Relaxed surfaces of OV2Na2As2 (I4/mmm)

Miller indices refer to the conventional cell with roughly a = 4.0 Å, c = 15.1 Å. A slab's termination, or an adsorbate's site, needn't be the most stable one. Unless it was free, the lattice is the bulk crystal's, which may come from another functional.

A (001) slab (16 As, 16 Na, 8 O and 16 V atoms), relaxed in r2SCAN:
56
Lattice="8.0481 0 0 -0.0017 8.0481 0 0 0 27.5032" pbc="T T F"
Na 0.001 -0.001 7.467
Na 4.024 0 7.466
Na -0.001 4.024 7.466
Na 4.024 4.023 7.467
As 2.012 2.012 8.311
As 6.036 2.012 8.268
As 2.011 6.036 8.268
As 6.035 6.036 8.311
O 0 0 10.038
O 4.024 0 10.037
V 6.035 0.038 10.039
V 4.061 2.012 10.04
V 8.01 2.013 10.039
O -0.001 4.024 10.037
O 4.023 4.024 10.038
V 6.035 3.986 10.04
V 2.01 4.062 10.039
V 0.036 6.036 10.04
V 3.985 6.037 10.039
V 2.011 8.011 10.04
As 2.011 2.012 11.751
As 6.035 2.012 11.796
As 2.01 6.036 11.796
As 6.034 6.037 11.751
Na -0.001 0.001 12.648
Na 4.023 4.025 12.648
Na 4.024 0 12.67
Na -0.001 4.024 12.67
Na 2.012 2.012 14.833
Na 6.035 6.036 14.833
Na 6.036 2.012 14.855
Na 2.011 6.036 14.855
As 0 0 15.708
As 4.023 4.024 15.708
As 4.024 0 15.752
As -0.001 4.024 15.752
V 1.974 0.001 17.463
V 6.074 0 17.464
V 0 1.975 17.464
O 2.011 2.012 17.466
V 4.023 2.05 17.463
O 6.035 2.012 17.465
V 2.049 4.024 17.464
V 5.997 4.025 17.463
O 2.01 6.036 17.465
V 4.023 5.999 17.464
O 6.035 6.036 17.466
V -0.002 6.074 17.463
As -0.001 0.001 19.236
As 4.024 0 19.192
As -0.001 4.024 19.192
As 4.023 4.025 19.236
Na 2.011 2.013 20.037
Na 6.034 2.013 20.036
Na 2.01 6.037 20.036
Na 6.034 6.037 20.037

A (112) slab (16 As, 16 Na, 8 O and 16 V atoms, net moment 2.9 μB), relaxed in r2SCAN:
56
Lattice="9.7773 0 0 -3.1541 9.2546 0 0 0 25.4489" pbc="T T F"
Na -1.262 7.901 7.474
O -3.141 9.245 7.705
As 2.879 1.513 7.968
Na 5.464 3.087 8.021
As 6.12 6.041 7.968
V 0.546 1.227 8.928
V 5.638 8.342 8.928
V 2.282 3.57 9.033
Na -1.095 4.352 9.044
V 3.98 5.943 9.033
Na 2.151 8.887 9.044
As 1.384 6.007 9.101
As 7.71 1.479 9.37
O 0.726 2.917 9.97
O 4.097 7.626 9.97
As 3.946 4.173 10.751
As -2.604 8.861 10.833
Na 2.924 1.396 11.112
Na 6.246 6.037 11.112
V -0.449 2.03 11.393
V 1.224 4.367 11.369
V 2.885 6.687 11.369
V 4.557 9.024 11.393
Na -0.222 7.156 11.567
Na 6.213 2.551 11.75
As -1.301 4.435 12.117
As 2.005 9.055 12.117
O 1.66 5.809 12.672
O 8.116 1.189 12.777
As 1.299 2.563 13.332
As 4.617 7.198 13.332
Na 3.563 4.447 13.699
Na -2.934 9.097 13.881
V 6.891 0.311 14.08
V 8.552 2.632 14.08
V 0.447 4.969 14.056
V 2.065 7.228 14.056
Na 3.531 0.962 14.337
Na 6.852 5.603 14.337
As -0.552 7.392 14.616
As 5.83 2.825 14.698
O -0.728 4.082 15.479
O 2.525 8.627 15.479
As 2.066 5.519 16.079
As 8.392 0.992 16.348
V 5.796 1.056 16.416
Na 1.093 2.646 16.405
V 7.494 3.428 16.416
Na 4.471 7.366 16.405
V -0.547 5.771 16.521
V 0.984 7.911 16.521
Na 4.312 3.911 17.428
As 3.656 0.957 17.481
As 6.897 5.485 17.481
O -0.014 7.008 17.744
Na -1.893 8.352 17.975

A (101) slab (16 As, 16 Na, 8 O and 16 V atoms, net moment 2.7 μB), relaxed in r2SCAN with the first 26 atoms held:
56
Lattice="7.951 0 0 -2.0371 7.786 0 0 0 30.3618" pbc="T T F"
V 4.395 5.31 11.945
V 5.395 1.414 12.018
O 4.895 3.362 11.982
O 3.877 7.255 11.982
Na 0.397 0.105 12.663
Na -0.6 4.004 12.669
As 3.255 0.854 13.464
As 2.277 4.757 13.476
V 4.395 3.192 13.923
V 3.358 7.159 13.924
As 6.536 1.711 14.383
As 5.477 5.594 14.371
Na 1.443 2.46 15.184
Na 0.403 6.347 15.178
V 4.395 1.151 15.828
O 3.877 3.096 15.865
V 3.358 5.041 15.902
O 2.858 6.989 15.865
Na 6.311 3.733 16.547
Na 5.314 7.631 16.553
As 1.218 4.481 17.348
As 2.277 0.599 17.36
V 3.358 3 17.808
V 2.358 6.819 17.807
As 5.477 1.435 18.255
As 4.499 5.339 18.267
Na 2.816 6.961 7.43
O 4.98 7.671 8.041
O 6.158 3.641 8.105
V 5.507 5.53 8.258
V 6.408 1.723 8.353
Na 1.419 0.395 8.809
Na 0.473 4.253 8.86
As 3.336 5.007 9.421
As 4.317 1.156 9.484
V 4.451 7.389 10.039
V 5.456 3.507 10.054
As -0.354 1.986 10.508
As -1.333 5.9 10.472
Na 2.523 2.759 11.306
Na 1.531 6.623 11.297
Na 0.371 2.184 19.059
Na -0.613 6.08 19.069
V 3.398 0.881 19.623
O 2.861 2.795 19.747
V 2.289 4.761 19.717
O 1.807 6.751 19.757
Na 5.223 3.543 20.534
Na 4.252 7.287 20.513
As 1.156 0.315 21.278
As 0.338 4.243 21.465
V 2.42 2.429 21.561
V 1.244 6.837 21.611
As 4.456 1.187 22.182
As 2.547 4.807 22.42
Na 7.252 1.892 22.971

A (101) slab (16 As, 16 Na, 8 O and 16 V atoms, net moment 1 μB), relaxed in r2SCAN with the first 22 atoms held:
56
Lattice="7.951 0 0 -2.0371 7.786 0 0 0 29.7112" pbc="T T F"
Na 0.397 0.105 12.012
Na -0.6 4.004 12.018
As 3.255 0.854 12.814
As 2.277 4.757 12.825
V 4.395 3.192 13.272
V 3.358 7.159 13.274
As 6.536 1.711 13.732
As 5.477 5.594 13.721
Na 1.443 2.46 14.533
Na 0.403 6.347 14.527
V 4.395 1.151 15.178
O 3.877 3.096 15.215
O 2.858 6.989 15.215
V 3.358 5.041 15.252
Na 6.311 3.733 15.896
Na 5.314 7.631 15.902
As 2.277 0.599 16.709
As 1.218 4.481 16.697
V 3.358 3 17.158
V 2.358 6.819 17.156
As 5.477 1.435 17.605
As 4.499 5.339 17.616
O 5.047 7.397 7.442
O 5.994 3.764 7.501
V 6.346 1.633 7.613
V 5.336 5.55 7.732
Na 0.421 4.268 8.139
Na 1.449 0.368 8.153
As 4.286 1.128 8.91
As 3.276 5.017 8.881
V 5.394 3.416 9.412
V 4.378 7.411 9.416
As -0.37 1.989 9.795
As -1.395 5.87 9.831
Na 2.452 2.729 10.667
Na 1.483 6.626 10.67
O 4.934 3.372 11.3
V 4.378 5.318 11.292
V 5.383 1.407 11.381
O 3.895 7.27 11.357
Na 0.428 2.172 18.438
Na -0.579 6.106 18.437
V 3.386 0.887 19.015
O 2.799 2.801 19.1
V 2.345 4.777 19.093
O 1.794 6.725 19.1
Na 5.211 3.45 19.746
Na 4.284 7.375 19.757
As 1.21 0.29 20.742
V 2.472 2.52 20.961
V 1.387 6.811 20.959
As 0.56 4.32 21.159
As 4.525 1.204 21.512
As 2.987 4.938 21.722
Na 7.28 1.875 22.257
Na 6.232 5.819 22.313

A (103) slab (16 As, 16 Na, 8 O and 16 V atoms, net moment 0.1 μB), relaxed in r2SCAN with the first 20 atoms held:
56
Lattice="8.0481 0 0 2.0108 9.5683 0 0 0 26.8858" pbc="T T F"
Na 4.023 7.117 12.025
Na 8.047 7.099 12.039
V 3.985 3.809 12.123
V 8.085 3.807 12.123
Na 4.023 0.516 12.206
Na 8.047 0.498 12.221
As 2.011 2.445 13.231
As 6.034 2.478 13.204
V 2.011 5.052 13.655
O 4.022 5.077 13.684
V 6.034 5.101 13.713
O 8.046 5.077 13.684
As 6.034 7.709 14.137
As 2.01 7.676 14.164
Na 6.035 0.087 15.147
Na 2.011 0.07 15.162
V 4.06 6.345 15.245
V 8.008 6.347 15.245
Na 4.022 3.037 15.343
Na 8.046 3.055 15.329
V 6.034 0.1 7.639
O 2.085 9.462 7.585
O 5.959 9.461 7.587
V 2.011 0.189 7.666
As 6.035 2.529 7.88
As 2.011 2.582 7.917
Na 4.053 4.401 8.927
Na 8.017 4.414 8.92
V 3.985 1.246 9.047
V 8.083 1.248 9.047
Na 2.009 7.586 9.15
Na 6.036 7.579 9.177
As 4.02 9.445 10.13
As 8.048 9.407 10.123
V 6.035 2.491 10.522
V 2.01 2.538 10.604
O 4.032 2.454 10.569
O 8.037 2.456 10.57
As 2.013 5.146 10.933
As 6.033 5.131 10.976
As 2.015 5.012 16.379
As 6.03 5.038 16.48
V 2.011 7.607 16.728
O 4.016 7.689 16.789
V 6.033 7.698 16.755
O 8.052 7.687 16.788
As 8.048 0.801 17.292
As 4.02 0.695 17.565
Na 6.055 2.618 18.158
Na 1.99 2.653 18.153
V 3.765 8.876 18.285
V 8.304 8.873 18.282
Na 4.032 5.846 18.431
Na 8.035 5.849 18.427
As 6.035 8.534 19.355
As 2.009 7.602 19.475

A (323) slab (40 As, 40 Na, 20 O and 40 V atoms, net moment 8.2 μB), relaxed in r2SCAN:
140
Lattice="9.7773 0 0 -1.3401 22.5853 0 0 0 27.1311" pbc="T T F"
Na 0.566 21.259 7.355
As 8.001 19.332 7.453
V 3.845 16.993 7.926
O -1.336 22.499 7.875
Na 0.573 17.47 8.048
As 1.365 12.718 8.062
V 5.816 18.962 8.342
As 2.857 1.337 8.472
As 3.079 19.173 8.558
O 2.729 15.769 8.713
Na 5.249 10.217 8.834
Na 5.45 2.836 8.918
V 7.475 21.311 8.861
Na 4.479 14.011 9.076
Na 3.99 21.895 9.126
V 0.536 0.818 9.357
As 6.124 5.692 9.543
V -0.293 12.176 9.604
As 5.666 16.862 9.6
Na 8.595 7.518 9.737
As 7.056 12.293 9.729
O 5.908 20.381 9.668
As 7.716 0.975 9.838
V 1.482 14.548 9.792
O 6.628 8.814 9.896
V 2.273 3.1 9.989
Na 8.682 3.822 10.194
Na 7.944 15.029 10.181
V 3.004 16.803 10.448
Na 8.022 18.571 10.468
As 1.382 5.447 10.643
V 3.995 5.389 10.558
As -0.012 10.143 10.743
O 0.733 2.223 10.758
O 0.098 13.475 10.844
V 4.672 19.149 10.821
As -0.786 21.386 10.831
V 5.701 7.781 10.994
As 0.51 16.738 10.953
Na 1.544 19.567 11.23
Na 2.211 8.22 11.293
V 7.169 10.108 11.293
Na 2.288 11.825 11.344
V 6.368 21.407 11.393
Na 2.92 0.493 11.505
As 3.942 3.273 11.809
O 4.133 6.81 11.846
As 3.146 14.628 11.787
V 9.325 1.028 11.929
As 4.565 9.964 11.938
O 3.435 17.968 11.91
V 8.687 12.398 12.081
As 3.813 21.276 12.108
Na 6.214 1.458 12.4
Na 5.521 12.777 12.362
V 1.223 3.32 12.455
V 0.575 14.564 12.478
Na 6.262 5.024 12.602
Na 5.432 16.393 12.591
As 7.221 7.868 12.907
As 6.415 19.163 12.854
V 2.892 5.57 12.998
O 7.437 11.236 13
V 2.228 16.851 13.121
O 6.777 22.465 13.072
As 8.479 3.204 13.195
As 7.753 14.541 13.182
Na -0.212 6.003 13.306
Na 8.731 17.284 13.505
V 4.584 7.822 13.55
Na -0.295 9.602 13.626
V 3.852 19.064 13.581
Na -1.129 20.883 13.825
As 1.297 1.097 13.936
As 0.683 12.345 13.95
V 6.208 10.035 14.01
O 1.659 4.421 14.059
O 0.999 15.65 14.131
V 5.544 21.316 14.134
As 1.215 19.018 14.225
As 2.021 7.723 14.277
Na 3.004 10.493 14.54
Na 2.174 21.862 14.529
V 8.553 0.981 14.676
Na 3.562 2.842 14.731
V 7.861 12.322 14.653
Na 2.915 14.109 14.77
As 4.623 5.61 15.023
V -0.251 14.488 15.05
V 0.451 3.273 15.202
O 5.001 8.918 15.221
As 3.871 16.922 15.193
As 5.834 1.028 15.323
As 5.29 12.258 15.344
O 4.303 20.076 15.285
Na 6.856 3.807 15.626
V 2.068 5.479 15.738
Na 6.148 15.061 15.787
V 1.267 16.778 15.838
Na 6.225 18.666 15.838
Na 6.892 7.319 15.901
V 2.735 19.105 16.138
As 7.926 10.148 16.179
As 9.222 5.5 16.3
V 3.764 7.737 16.31
O 8.338 13.411 16.287
O 9.043 2.078 16.373
As 8.448 16.743 16.388
As 7.054 21.439 16.488
V 4.441 21.497 16.573
Na 0.414 8.315 16.663
V 5.432 10.083 16.683
Na 1.094 0.479 16.937
Na 0.492 11.857 16.95
V 7.503 1.201 17.142
O 1.808 18.072 17.235
As 2.06 3.326 17.293
V 6.954 12.338 17.339
As 1.38 14.593 17.402
Na -0.159 19.368 17.394
O 2.528 6.505 17.464
As 2.77 10.024 17.531
V 8.729 14.71 17.527
As 2.312 21.194 17.588
V 9.24 3.483 17.774
Na 4.446 4.991 18.006
Na 3.957 12.875 18.055
Na 4.326 1.465 18.213
V 0.961 5.575 18.271
Na 3.187 16.669 18.297
O 5.707 11.117 18.419
As 5.357 7.713 18.573
As 6.919 2.964 18.659
V 2.62 7.924 18.789
Na 7.863 9.416 19.083
As 7.071 14.168 19.07
V 4.591 9.893 19.205
O -0.006 4.387 19.256
As 0.435 7.554 19.678
Na 7.87 5.627 19.776

A (312) slab (40 As, 40 Na, 20 O and 40 V atoms, net moment 1 μB), relaxed in r2SCAN:
140
Lattice="12.6643 0 0 4.8682 15.1384 0 0 0 27.3615" pbc="T T F"
As 7.785 3.634 6.995
As 10.217 11.23 7.05
O 5.015 14.709 7.516
Na 15.888 13.223 7.616
Na 13.309 5.517 7.717
Na 7.158 6.922 7.797
Na 9.504 14.496 7.845
V 9.386 2.589 8.335
As 11.689 3.09 8.276
As 14.138 10.738 8.32
V 4.068 6.499 8.404
V 11.843 10.189 8.377
V 6.375 14.088 8.392
O 5.528 5.379 8.596
O 7.872 12.977 8.643
As 9.577 0.289 8.902
As 12.044 7.874 8.878
Na 4.127 3.329 8.978
Na 6.567 10.929 9.014
V 12.15 0.682 9.108
V 14.577 8.357 9.217
V 7.172 4.358 9.286
V 9.585 11.94 9.331
Na 10.353 5.445 9.433
As 4.68 8.562 9.386
Na 12.779 13.048 9.441
As 2.305 0.909 9.521
O 8.794 3.299 9.922
O 11.22 10.883 9.969
As 2.55 5.763 10.071
As 5.072 13.292 10.264
Na 7.271 1.236 10.423
Na 9.721 8.809 10.418
V 10.456 2.277 10.64
V 5.352 6.028 10.558
V 7.767 13.59 10.636
Na 13.505 3.274 10.669
As 7.91 6.409 10.686
V 12.858 9.923 10.742
Na 15.947 10.919 10.707
As 10.336 13.975 10.726
O 12.039 1.229 11.102
O 14.421 8.858 11.168
As 5.837 3.602 11.375
As 8.283 11.157 11.42
Na 12.869 6.79 11.63
Na 15.329 14.357 11.626
V 0.945 0.223 11.832
V 8.476 4.003 11.774
V 3.344 7.813 11.782
V 10.905 11.578 11.825
Na 6.461 8.768 11.904
Na 4.053 1.19 11.966
As 11.104 4.334 12.116
As 13.537 11.926 12.189
O 4.973 6.743 12.372
O 7.426 14.303 12.457
As 9.079 1.591 12.756
Na 3.445 4.681 12.835
As 11.514 9.164 12.809
Na 5.911 12.236 12.922
V 11.741 1.883 13.049
V 6.585 5.676 12.996
V 14.173 9.468 13.12
V 9.028 13.246 13.056
Na 9.71 6.698 13.208
Na 12.139 14.283 13.249
As 1.671 2.26 13.363
As 4.101 9.824 13.375
O 8.187 4.651 13.65
O 10.622 12.216 13.711
As 14.708 7.044 13.987
As 17.138 14.608 13.999
Na 6.671 2.584 14.113
V 4.636 7.399 14.241
Na 9.099 10.169 14.153
V 9.781 3.621 14.305
V 7.069 14.984 14.313
Na 12.898 4.631 14.44
V 12.224 11.191 14.366
Na 15.364 12.186 14.527
As 4.862 0.138 14.605
As 7.295 7.704 14.552
O 11.383 2.564 14.904
O 13.836 10.125 14.989
As 5.272 4.941 15.173
As 7.705 12.533 15.245
Na 9.888 0.539 15.395
V 12.996 1.506 15.53
V 7.904 5.289 15.536
Na 12.349 8.099 15.457
V 15.465 9.055 15.58
V 10.333 12.864 15.587
Na 3.48 2.51 15.735
Na 5.94 10.077 15.731
As 10.527 5.711 15.942
As 12.972 13.266 15.986
O 4.388 8.009 16.194
O 1.902 0.5 16.259
As 8.473 2.893 16.636
V 5.951 6.944 16.619
V 11.042 3.277 16.725
Na 2.862 5.949 16.655
As 10.899 10.458 16.675
Na 5.304 13.593 16.692
V 8.353 14.59 16.721
V 13.458 10.839 16.804
Na 6.67 0.493 16.939
Na 9.088 8.058 16.943
As 13.737 3.575 17.098
As 3.595 11.105 17.291
O 7.589 5.985 17.393
O 10.015 13.568 17.439
As 11.636 0.82 17.84
Na 6.03 3.819 17.92
Na 8.457 11.423 17.928
V 9.225 4.927 18.03
As 14.129 8.305 17.975
V 4.232 8.511 18.145
V 11.637 12.509 18.075
V 1.791 1.047 18.253
Na 12.242 5.938 18.348
Na 14.682 13.539 18.384
As 4.364 1.44 18.459
As 6.765 8.993 18.484
O 10.937 3.89 18.718
O 13.281 11.488 18.765
V 12.434 2.78 18.969
As 4.671 6.129 19.042
V 6.966 6.678 18.985
V 14.741 10.368 18.957
V 9.423 14.278 19.027
As 7.12 13.778 19.085
Na 9.305 2.371 19.517
Na 11.651 9.945 19.565
Na 5.5 11.351 19.644
Na 2.922 3.645 19.746
O 1.13 2.158 19.845
As 8.592 5.637 20.311
As 11.024 13.233 20.367

A (105) slab (24 As, 24 Na, 12 O and 24 V atoms, net moment 0.2 μB), relaxed in r2SCAN with the first 40 atoms held:
84
Lattice="8.0481 0 0 2.0142 12.5031 0 0 0 29.5939" pbc="T T F"
Na 2.011 1.1 12.115
Na 6.035 1.113 12.134
As 2.011 6.18 12.224
As 6.036 6.155 12.189
V 2.013 8.848 12.384
O 4.024 8.817 12.408
V 6.035 8.787 12.431
O 8.048 8.817 12.408
As 2.013 11.479 12.626
As 6.037 11.454 12.591
Na 4.023 4.031 12.7
Na 8.047 4.018 12.681
V 4.062 7.199 13.601
V 8.01 7.198 13.603
Na 4.024 10.379 14.523
Na 8.049 10.365 14.505
As 2.011 2.917 14.578
As 6.035 2.943 14.613
V 2.011 5.549 14.82
O 4.023 5.579 14.797
V 6.036 5.61 14.774
O 8.047 5.579 14.797
As 2.012 8.216 14.981
As 6.036 8.242 15.016
Na 4.022 0.78 15.071
Na 8.046 0.793 15.089
V 3.985 3.96 15.993
V 8.085 3.961 15.991
Na 4.024 7.128 16.894
Na 8.048 7.141 16.913
As 4.024 12.208 17.003
As 8.048 12.182 16.968
O 4.023 2.342 17.186
V 6.034 2.311 17.21
O 8.047 2.342 17.186
V 2.011 2.372 17.163
As 2.011 5.004 17.405
As 6.035 4.978 17.37
Na 2.012 10.045 17.46
Na 6.036 10.059 17.479
As 4.024 0.121 7.418
As 8.047 1.021 7.767
Na 8.023 10.549 7.949
Na 4.051 10.551 7.95
V 2.277 1.081 8.871
V 5.769 1.079 8.874
As 2.013 9.457 9.716
Na 6.017 4.301 9.843
As 6.037 9.401 9.813
As 8.047 2.271 9.917
Na 2.029 4.306 9.887
V 6.037 11.972 10.089
V 2.013 12.08 10.063
O 4.039 12.093 10.05
O 8.035 12.091 10.05
As 4.024 2.303 10.199
Na 4.006 7.424 10.398
Na 8.066 7.419 10.397
V 3.977 10.442 11.222
V 8.096 10.442 11.221
V 4.049 0.715 18.365
V 8.019 0.714 18.365
Na 8.046 3.75 19.197
Na 4.023 3.758 19.207
As 4.023 8.911 19.347
As 8.048 8.947 19.349
O 2.022 11.549 19.544
O 6.025 11.549 19.544
V 8.048 11.657 19.536
V 4.024 11.59 19.61
As 2.01 1.732 19.79
As 6.034 1.742 19.833
Na 2.014 6.905 19.828
Na 6.034 6.898 19.801
V 1.974 10.033 20.733
V 6.075 10.032 20.735
Na 3.991 0.68 21.693
Na 8.076 0.68 21.693
O 1.937 8.371 21.823
O 6.111 8.372 21.822
V 4.024 8.581 21.819
V 8.048 8.676 21.813
As 8.048 11.061 22.148
As 4.023 10.998 22.173

A (107) slab (24 As, 24 Na, 12 O and 24 V atoms, net moment 0.2 μB), relaxed in r2SCAN with the first 32 atoms held:
84
Lattice="8.0481 0 0 2.0091 15.9211 0 0 0 27.3106" pbc="T T F"
O 2.01 5.437 11.779
O 6.034 5.437 11.779
V 8.047 5.403 11.761
V 4.021 5.471 11.796
Na 2.01 0.662 12.209
Na 6.034 0.652 12.228
As 8.046 2.838 12.395
As 4.022 2.859 12.357
V 2.048 7.216 12.717
V 5.995 7.218 12.717
As 8.045 11.596 13.039
As 4.021 11.576 13.078
Na 2.008 13.783 13.206
Na 6.033 13.772 13.226
V 4.022 8.963 13.638
O 2.009 8.997 13.655
O 6.033 8.997 13.655
V 8.044 9.031 13.673
Na 2.01 4.211 14.105
Na 6.033 4.222 14.085
As 8.045 6.419 14.233
As 4.021 6.398 14.271
V 1.97 10.778 14.593
V 6.071 10.776 14.594
As 4.02 15.156 14.916
As 8.044 15.135 14.954
Na 4.022 1.421 15.082
Na 8.047 1.411 15.102
V 8.045 12.523 15.514
O 2.008 12.557 15.532
V 4.019 12.591 15.549
O 6.032 12.557 15.532
As 4.023 0.895 7.426
As 8.046 0.959 7.441
Na 2.04 3.127 7.58
Na 6.004 3.128 7.579
V 6.03 14.478 8.139
V 2.008 14.572 8.13
O 3.945 14.269 8.165
O 8.118 14.269 8.164
V 1.971 0.153 8.993
V 6.072 0.155 8.993
As 4.023 4.454 9.299
As 8.045 4.456 9.255
Na 2.007 6.621 9.508
Na 6.037 6.621 9.508
O 2.02 1.831 9.942
O 6.023 1.831 9.944
V 4.022 1.862 9.87
V 8.046 1.939 9.936
Na 4.022 13.114 10.385
Na 8.042 13.118 10.358
As 2.007 15.208 10.525
As 6.032 15.172 10.532
V 1.984 3.664 10.851
V 6.061 3.663 10.852
As 4.021 8.031 11.15
As 8.045 8.011 11.188
Na 6.035 10.103 11.447
Na 2.007 10.097 11.458
Na 2.011 7.907 15.852
Na 6.031 7.91 15.85
As 4.021 9.986 16.128
As 8.045 9.969 16.165
V 2.054 14.328 16.467
V 5.985 14.328 16.466
As 6.033 2.883 16.825
Na 8.029 4.913 16.825
Na 4.04 4.908 16.869
As 2.01 2.892 17.112
V 6.035 0.088 17.35
V 2.011 0.202 17.358
O 4.038 0.218 17.367
O 8.031 0.219 17.368
Na 2.028 11.375 17.806
Na 6.013 11.376 17.806
As 8.044 13.51 18.006
As 4.02 13.581 18.093
V 4.288 1.864 18.315
V 7.78 1.867 18.316
As 2.011 1.965 19.42
Na 1.983 14.922 19.677
Na 6.057 14.919 19.678
As 6.033 1.13 19.896

A (114) slab (24 As, 24 Na, 12 O and 24 V atoms, net moment 2.6 μB), relaxed in r2SCAN:
84
Lattice="9.7773 0 0 3.3129 10.8901 0 0 0 28.369" pbc="T T F"
O 2.511 2.21 7.716
Na 6.673 3.95 7.99
Na 8.33 9.332 7.999
As 2.163 5.376 8.327
As 3.779 10.662 8.321
As 6.73 6.877 8.378
As 5.299 1.36 8.567
Na 10.189 2.844 8.559
V 2.739 0.77 8.799
V 3.501 3.282 8.798
Na 11.79 8.315 8.94
V 4.355 6.083 8.95
V 5.202 8.856 8.95
O 4.98 4.384 9.582
O 6.663 9.921 9.589
Na 9.366 6.062 10.147
Na 7.768 0.624 10.22
V 4.568 0.137 10.789
V 5.381 2.788 10.781
As 7.936 3.533 10.768
V 6.235 5.537 10.786
V 7.057 8.266 10.795
As 9.577 8.987 10.801
As 2.759 2.136 10.883
As 4.328 7.607 10.886
Na 2.878 5.058 11.413
Na 4.553 10.529 11.415
O 7.477 6.648 11.844
O 5.824 1.204 11.919
Na 10.184 2.857 12.611
Na 11.835 8.292 12.653
As 5.329 4.33 12.931
As 6.977 9.774 12.948
V 7.906 5.064 13.045
As 8.767 0.306 13.117
V 7.056 2.287 13.062
As 10.431 5.751 13.128
V 8.709 7.728 13.055
V 9.551 10.509 13.073
Na 3.839 1.811 13.573
Na 5.468 7.256 13.56
O 8.287 3.44 14.177
O 9.929 8.865 14.191
Na 2.971 5.049 14.809
Na 4.599 10.495 14.796
As 7.785 6.554 15.241
As 6.136 1.109 15.252
V 8.665 1.797 15.296
V 9.507 4.577 15.314
V 10.31 7.242 15.324
V 11.16 10.018 15.306
As 1.462 2.532 15.421
As 3.11 7.975 15.438
Na 6.381 4.014 15.716
Na 8.032 9.449 15.758
O 9.079 0.212 16.45
O 10.739 5.657 16.525
Na 3.886 1.776 16.954
Na 5.561 7.247 16.956
As 4.111 4.698 17.483
As 5.68 10.169 17.486
V 0.557 1.279 17.58
As 8.639 3.318 17.568
V 1.381 4.04 17.574
V 2.204 6.769 17.583
As 10.28 8.772 17.601
V 3.058 9.518 17.588
Na 7.135 0.791 18.149
Na 8.85 6.243 18.222
O 1.776 2.385 18.78
O 3.458 7.921 18.787
V 3.236 3.449 19.419
Na 6.426 3.99 19.429
V 4.084 6.222 19.419
V 2.386 0.646 19.57
V 4.938 9.024 19.571
As 9.604 0.056 19.802
Na 8.027 9.461 19.81
As 4.66 1.643 20.048
As 1.709 5.428 19.99
As 6.276 6.93 20.041
Na 9.886 2.974 20.37
Na 11.543 8.356 20.379
O 5.927 10.096 20.653
